Relaxed structures from a DFT study of the aqueous cleavage of the Si-Ge bond of Si(OSiH3)3-GeH3 (a cluster model of SiGe under its native oxide) by OH⁻; 3 further explicit waters

They can include metastable forms and fragments. Learned potentials proposed many of the starting structures.

The reactants' complex (1 Ge, 19 H, 7 O and 4 Si atoms, charge -1, singlet), relaxed in B3LYP-D4 in a continuum of water:
31
pbc="F F F"
Si -0.938 -0.707 2.787
O -0.373 0.202 1.517
Si 0.932 0.26 0.528
O 2.213 -0.329 1.348
Si 3.282 -1.55 1.643
O 0.618 -0.734 -0.739
Si 1.227 -1.233 -2.199
Ge 1.356 2.49 -0.161
O -2.475 2.134 0.66
O -3.145 0.449 -1.225
O -2.178 -1.857 -0.447
O -1.386 1.143 -3.019
H -0.353 -0.192 4.047
H -2.409 -0.571 2.819
H -0.547 -2.124 2.603
H 3.391 -1.729 3.109
H 4.602 -1.181 1.081
H 2.802 -2.803 1.014
H 2.373 -2.141 -1.952
H 1.688 -0.061 -2.978
H 0.155 -1.953 -2.915
H 2.722 2.557 -0.871
H 1.391 3.421 1.066
H 0.273 2.992 -1.133
H -1.733 1.656 1.066
H -2.785 1.504 -0.072
H -4.061 0.476 -1.536
H -2.602 -0.987 -0.75
H -1.229 -1.654 -0.443
H -2.089 0.881 -2.331
H -0.725 1.641 -2.517

The products' complex (1 Ge, 19 H, 7 O and 4 Si atoms, charge -1, singlet), relaxed in B3LYP-D4 in a continuum of water:
31
pbc="F F F"
Si 1.434 -2.106 1.771
O 0.727 -0.638 1.569
Si -0.333 0.192 0.632
O -1.63 0.511 1.595
Si -3.267 0.419 1.667
O 0.39 1.638 0.344
Si 0.332 2.927 -0.674
Ge 3.833 0.736 -0.16
O -0.743 -0.576 -0.693
O 1.044 -0.985 -2.621
O -2.638 0.632 -2.127
O -1.867 -2.969 -0.359
H 0.624 -2.927 2.705
H 1.555 -2.819 0.478
H 2.782 -1.9 2.351
H -3.878 1.631 1.068
H -3.759 -0.78 0.943
H -3.664 0.329 3.092
H -0.983 3.608 -0.561
H 1.406 3.869 -0.285
H 0.532 2.497 -2.078
H 3.278 1.743 -1.181
H 3.483 1.187 1.266
H 5.363 0.651 -0.313
H 0.387 -0.828 -1.884
H 1.908 -0.864 -2.201
H 3.226 -0.651 -0.429
H -1.936 0.159 -1.596
H -3.459 0.163 -1.923
H -1.447 -2.071 -0.489
H -2.702 -2.778 0.093

An intermediate (1 Ge, 19 H, 7 O and 4 Si atoms, charge -1, singlet), relaxed in B3LYP-D4 in a continuum of water:
31
pbc="F F F"
Si 0.455 -3.232 -0.566
O 0.856 -1.664 -0.638
Si 0.269 -0.003 -0.564
O -0.328 1.704 -0.469
Si 0.168 3.004 -1.33
O 1.139 0.4 -1.953
Si 2.153 -0.505 -2.878
Ge 1.355 0.2 1.567
O -1.332 -0.537 -0.744
O -2.551 -1.951 1.338
O -1.996 2.152 1.605
O -2.013 -0.005 3.288
H -0.772 -3.553 -1.345
H 0.229 -3.681 0.836
H 1.572 -4.043 -1.124
H -0.518 4.195 -0.756
H -0.195 2.933 -2.769
H 1.632 3.242 -1.225
H 2.636 0.395 -3.958
H 3.333 -0.99 -2.122
H 1.473 -1.659 -3.518
H 2.891 0.008 1.425
H 1.183 1.54 2.333
H 0.923 -0.906 2.57
H -1.367 2.013 0.849
H -2.122 -1.522 0.566
H -2.386 -1.314 2.069
H -1.676 2.949 2.054
H -1.951 0.207 -0.798
H -1.962 0.791 2.7
H -1.097 -0.172 3.557

An intermediate (1 Ge, 19 H, 7 O and 4 Si atoms, charge -1, singlet), relaxed in B3LYP-D4 in a continuum of water:
31
pbc="F F F"
Si 2.458 -1.979 1.867
O 1.737 -0.529 1.56
Si 0.382 0.308 1.274
O -0.209 0.868 2.678
Si -1.558 1.3 3.521
O -0.719 -0.675 0.601
Si -1.838 -1.074 -0.533
Ge 1.718 -2.132 -2.171
O 0.691 1.605 0.343
O -0.861 1.981 -3.169
O 1.601 1.262 -2.08
O -1.586 2.885 -0.657
H 3.161 -1.877 3.168
H 3.438 -2.269 0.798
H 1.443 -3.055 1.938
H -1.239 1.223 4.964
H -1.945 2.686 3.165
H -2.672 0.377 3.197
H -2.152 -2.513 -0.388
H -3.067 -0.274 -0.305
H -1.324 -0.801 -1.894
H 0.843 -2.886 -3.287
H 0.959 -2.827 -0.945
H 2.905 -3.212 -2.204
H 0.769 1.475 -2.569
H -1.23 2.286 -2.305
H -1.34 1.162 -3.368
H 1.704 0.274 -2.168
H 1.097 1.466 -0.574
H -2.356 2.454 -0.256
H -0.808 2.489 -0.202
